Relaxed surfaces of Pd3FeCoTi4Sn4 (P42mc)

Miller indices refer to the conventional cell with roughly a = 4.4 Å, c = 24.7 Å. A slab's termination, or an adsorbate's site, needn't be the most stable one. Unless it was free, the lattice is the bulk crystal's, which may come from another functional.

A (001) slab (2 Co, 2 Fe, 6 Pd, 8 Sn and 8 Ti atoms, net moment 5.5 μB), relaxed in r2SCAN with the first 16 atoms held:
26
Lattice="4.3558 0 0 0 4.3558 0 0 0 37.8373" pbc="T T F"
Pd 0 2.178 11.997
Sn 0 0 13.517
Ti 2.178 2.178 13.533
Pd 2.178 0 15.072
Ti 0 0 16.614
Sn 2.178 2.178 16.625
Pd 0 2.178 18.142
Sn 0 0 19.696
Ti 2.178 2.178 19.787
Fe 2.178 0 21.223
Co 0 2.178 21.255
Ti 0 0 22.693
Sn 2.178 2.178 22.793
Pd 2.178 0 24.343
Sn 0 0 25.863
Ti 2.178 2.178 25.878
Sn 0 0 7.257
Ti 2.178 2.178 7.489
Fe 0 2.178 8.837
Co 2.178 0 8.887
Ti 0 0 10.347
Sn 2.178 2.178 10.457
Pd 0 2.178 27.411
Ti 0 0 28.931
Sn 2.178 2.178 29.003
Pd 2.178 0 30.403

A (001) slab (4 Co, 4 Fe, 12 Pd, 16 Sn and 16 Ti atoms, net moment 9.7 μB), relaxed in r2SCAN with the first 36 atoms held:
52
Lattice="6.16 0 0 0 6.16 0 0 0 39.3915" pbc="T T F"
Ti 0 0 11.901
Ti 3.08 3.08 11.901
Sn 3.08 0 12.001
Sn 0 3.08 12.001
Pd 4.62 1.54 13.551
Pd 1.54 4.62 13.551
Sn 0 0 15.072
Ti 3.08 0 15.087
Ti 0 3.08 15.087
Sn 3.08 3.08 15.072
Pd 1.54 1.54 16.626
Pd 4.62 4.62 16.626
Ti 0 0 18.169
Sn 3.08 0 18.179
Sn 0 3.08 18.179
Ti 3.08 3.08 18.169
Pd 4.62 1.54 19.696
Pd 1.54 4.62 19.696
Sn 0 0 21.25
Ti 3.08 0 21.341
Ti 0 3.08 21.341
Sn 3.08 3.08 21.25
Fe 1.54 1.54 22.778
Co 4.62 1.54 22.809
Co 1.54 4.62 22.809
Fe 4.62 4.62 22.778
Ti 0 0 24.247
Ti 3.08 3.08 24.247
Sn 3.08 0 24.347
Sn 0 3.08 24.347
Pd 1.54 1.54 25.897
Pd 4.62 4.62 25.897
Sn 0 0 27.417
Ti 3.08 0 27.433
Ti 0 3.08 27.433
Sn 3.08 3.08 27.417
Pd 4.62 4.62 7.514
Sn 0.075 0.075 8.814
Sn 3.005 3.005 8.814
Ti 6.142 3.098 9.035
Ti 3.098 6.142 9.035
Fe 4.62 1.54 10.392
Fe 1.54 4.62 10.392
Co 4.62 4.62 10.442
Co 1.54 1.54 10.473
Pd 4.62 1.54 28.954
Pd 1.54 4.62 28.954
Ti 0.025 0.025 30.429
Ti 3.055 3.055 30.429
Sn 6.013 3.227 30.635
Sn 3.227 6.013 30.635
Pd 1.54 1.54 31.82

A (100) slab (6 Co, 6 Fe, 18 Pd, 24 Sn and 24 Ti atoms, net moment 14.7 μB), relaxed in r2SCAN with the first 26 atoms held:
78
Lattice="4.3558 0 0 0 24.6915 0 0 0 25.5894" pbc="T T F"
Sn 2.178 1.557 11.706
Pd 0 3.074 11.706
Ti 2.178 4.719 11.706
Co 0 6.187 11.706
Sn 2.178 7.725 11.706
Ti 2.178 10.81 11.706
Pd 0 12.349 11.706
Sn 2.178 13.903 11.706
Ti 2.178 17.064 11.706
Fe 0 18.501 11.706
Sn 2.178 20.07 11.706
Pd 0 21.621 11.706
Ti 2.178 23.156 11.706
Pd 2.178 0.004 13.884
Ti 0 1.546 13.884
Sn 0 4.628 13.884
Fe 2.178 6.155 13.884
Ti 0 7.625 13.884
Pd 2.178 9.275 13.884
Sn 0 10.795 13.884
Ti 0 13.892 13.884
Pd 2.178 15.419 13.884
Sn 0 16.974 13.884
Co 2.178 18.532 13.884
Ti 0 19.971 13.884
Sn 0 23.141 13.884
Sn 2.178 1.482 7.188
Sn 2.178 7.706 7.165
Sn 2.178 20.048 7.185
Sn 2.178 13.9 7.251
Pd 0 3.121 7.42
Pd 0 12.296 7.43
Ti 2.178 17.116 7.413
Fe 0 18.584 7.437
Pd 0 21.614 7.377
Ti 2.178 4.762 7.543
Co 0 6.209 7.538
Ti 2.178 10.816 7.473
Ti 2.178 23.17 7.454
Pd 2.178 0.023 9.53
Ti 0 1.558 9.46
Fe 2.178 6.176 9.504
Pd 2.178 9.227 9.506
Ti 0 13.861 9.452
Pd 2.178 15.399 9.503
Co 2.178 18.527 9.486
Ti 0 19.984 9.508
Sn 0 23.152 9.522
Sn 0 4.627 9.577
Ti 0 7.634 9.551
Sn 0 10.757 9.562
Sn 0 16.952 9.569
Sn 2.178 1.615 16.019
Sn 2.178 7.724 16.011
Sn 2.178 20.107 16.006
Pd 0 3.14 16.08
Ti 2.178 4.728 16.057
Co 0 6.179 16.092
Ti 2.178 10.806 16.12
Pd 0 12.337 16.056
Sn 2.178 13.896 16.074
Ti 2.178 17.046 16.095
Fe 0 18.513 16.103
Pd 0 21.643 16.107
Ti 2.178 23.197 16.138
Ti 0 7.664 18.02
Co 2.178 18.408 17.98
Ti 0 1.588 18.13
Ti 0 13.866 18.148
Ti 0 19.846 18.144
Pd 2.178 0.101 18.162
Fe 2.178 6.169 18.19
Pd 2.178 9.259 18.157
Pd 2.178 15.411 18.238
Sn 0 23.217 18.293
Sn 0 4.645 18.434
Sn 0 10.904 18.42
Sn 0 16.985 18.416

A (101) slab (6 Co, 6 Fe, 18 Pd, 24 Sn and 24 Ti atoms, net moment 15.5 μB), relaxed in r2SCAN with the first 32 atoms held:
78
Lattice="4.3558 0 0 0 25.0728 0 0 0 28.1085" pbc="T T F"
Ti 2.178 9.511 11.642
Sn 0 22.032 11.64
Pd 0 11.027 11.91
Pd 2.178 23.563 11.91
Ti 0 0.009 12.178
Sn 2.178 12.556 12.179
Sn 0 3.044 12.713
Ti 2.178 15.67 12.729
Fe 2.178 4.548 12.978
Fe 0 17.085 12.978
Ti 0 5.995 13.234
Sn 2.178 18.63 13.251
Pd 2.178 7.621 13.52
Pd 0 20.157 13.52
Sn 0 9.118 13.784
Ti 2.178 21.669 13.787
Ti 0 12.167 14.322
Sn 2.178 24.714 14.324
Pd 0 1.135 14.588
Pd 2.178 13.671 14.588
Ti 2.178 2.755 14.873
Sn 0 15.202 14.858
Co 0 4.201 15.128
Co 2.178 16.737 15.128
Sn 2.178 5.715 15.396
Ti 0 18.153 15.378
Ti 2.178 8.754 15.932
Sn 0 21.276 15.929
Pd 0 10.27 16.199
Pd 2.178 22.806 16.199
Sn 2.178 11.8 16.469
Ti 0 24.325 16.467
Sn 0 23.035 7.506
Pd 2.178 24.49 7.723
Ti 0 0.915 7.995
Sn 0 3.905 8.227
Fe 2.178 5.343 8.742
Ti 2.178 16.551 8.653
Fe 0 17.957 8.823
Sn 2.178 19.435 8.872
Ti 0 6.782 9.18
Pd 0 20.955 9.183
Pd 2.178 8.361 9.338
Sn 0 10.022 9.342
Ti 2.178 22.44 9.419
Sn 2.178 0.464 10.109
Ti 0 12.851 10.076
Pd 2.178 14.341 10.21
Pd 0 1.989 10.291
Ti 2.178 3.538 10.583
Sn 0 15.899 10.575
Co 0 4.966 10.815
Co 2.178 17.511 10.826
Ti 0 18.936 11.105
Sn 2.178 6.465 11.162
Sn 0 2.291 16.946
Ti 2.178 14.88 17.012
Fe 2.178 3.796 17.286
Fe 0 16.337 17.282
Ti 0 5.229 17.507
Sn 2.178 17.948 17.526
Pd 2.178 6.775 17.819
Pd 0 19.467 17.888
Sn 0 8.306 18.004
Ti 2.178 20.993 18.036
Ti 0 11.4 18.699
Sn 2.178 23.851 18.749
Pd 0 0.42 18.782
Pd 2.178 12.874 18.933
Ti 2.178 2.035 18.963
Co 2.178 15.88 19.117
Co 0 3.454 19.236
Sn 0 14.413 19.271
Ti 0 17.251 19.463
Sn 2.178 4.845 19.873
Ti 2.178 7.852 20.111
Pd 0 9.35 20.391
Sn 2.178 10.801 20.621

A (103) slab (6 Co, 6 Fe, 18 Pd, 24 Sn and 24 Ti atoms, net moment 13.9 μB), relaxed in r2SCAN with the first 26 atoms held:
78
Lattice="4.3558 0 0 0 27.9361 0 0 0 25.7733" pbc="T T F"
Sn 0 2.053 11.2
Ti 2.178 16.101 11.242
Ti 0 12.279 11.683
Sn 2.178 26.256 11.688
Fe 2.178 3.403 11.914
Fe 0 17.371 11.914
Ti 2.178 8.536 12.167
Sn 0 22.491 12.16
Pd 2.178 13.628 12.398
Pd 0 27.597 12.398
Ti 0 4.702 12.602
Sn 2.178 18.758 12.648
Pd 0 9.896 12.887
Pd 2.178 23.864 12.887
Sn 0 15.002 13.125
Ti 2.178 1.114 13.167
Pd 2.178 6.16 13.374
Pd 0 20.128 13.374
Sn 2.178 11.269 13.613
Ti 0 25.228 13.608
Co 0 2.412 13.854
Co 2.178 16.38 13.854
Sn 0 7.504 14.085
Ti 2.178 21.485 14.092
Ti 0 17.651 14.527
Sn 2.178 3.771 14.573
Sn 0 4.316 7.338
Ti 2.178 18.152 7.629
Ti 0 14.302 8.04
Sn 2.178 0.494 8.115
Fe 2.178 5.632 8.055
Fe 0 19.439 8.217
Pd 2.178 15.593 8.444
Ti 2.178 10.558 8.548
Pd 0 1.875 8.552
Sn 0 24.591 8.556
Sn 2.178 20.821 8.703
Ti 0 6.728 9.012
Pd 0 11.895 8.987
Pd 2.178 25.956 9.074
Ti 2.178 3.285 9.247
Sn 0 16.978 9.287
Pd 2.178 8.157 9.42
Pd 0 22.135 9.499
Ti 0 27.318 9.69
Sn 2.178 13.277 9.761
Co 0 4.485 10.038
Co 2.178 18.414 10.001
Sn 0 9.513 10.24
Ti 2.178 23.468 10.187
Ti 0 19.685 10.703
Sn 2.178 5.814 10.779
Sn 0 0.003 14.991
Ti 2.178 14.061 15.071
Sn 2.178 24.261 15.541
Ti 0 10.303 15.597
Fe 2.178 1.342 15.713
Fe 0 15.36 15.777
Sn 0 20.462 16.017
Ti 2.178 6.451 16.086
Pd 2.178 11.625 16.278
Pd 0 25.613 16.349
Ti 0 2.566 16.502
Sn 2.178 16.791 16.477
Pd 0 7.811 16.699
Pd 2.178 21.855 16.769
Ti 2.178 27.049 16.842
Sn 0 12.94 17.124
Pd 2.178 3.954 17.218
Sn 2.178 9.172 17.227
Ti 0 23.196 17.209
Pd 0 18.13 17.315
Co 2.178 14.374 17.415
Co 0 0.302 17.555
Sn 0 5.341 17.661
Ti 2.178 19.451 17.744
Ti 0 15.581 18.152
Sn 2.178 1.5 18.415
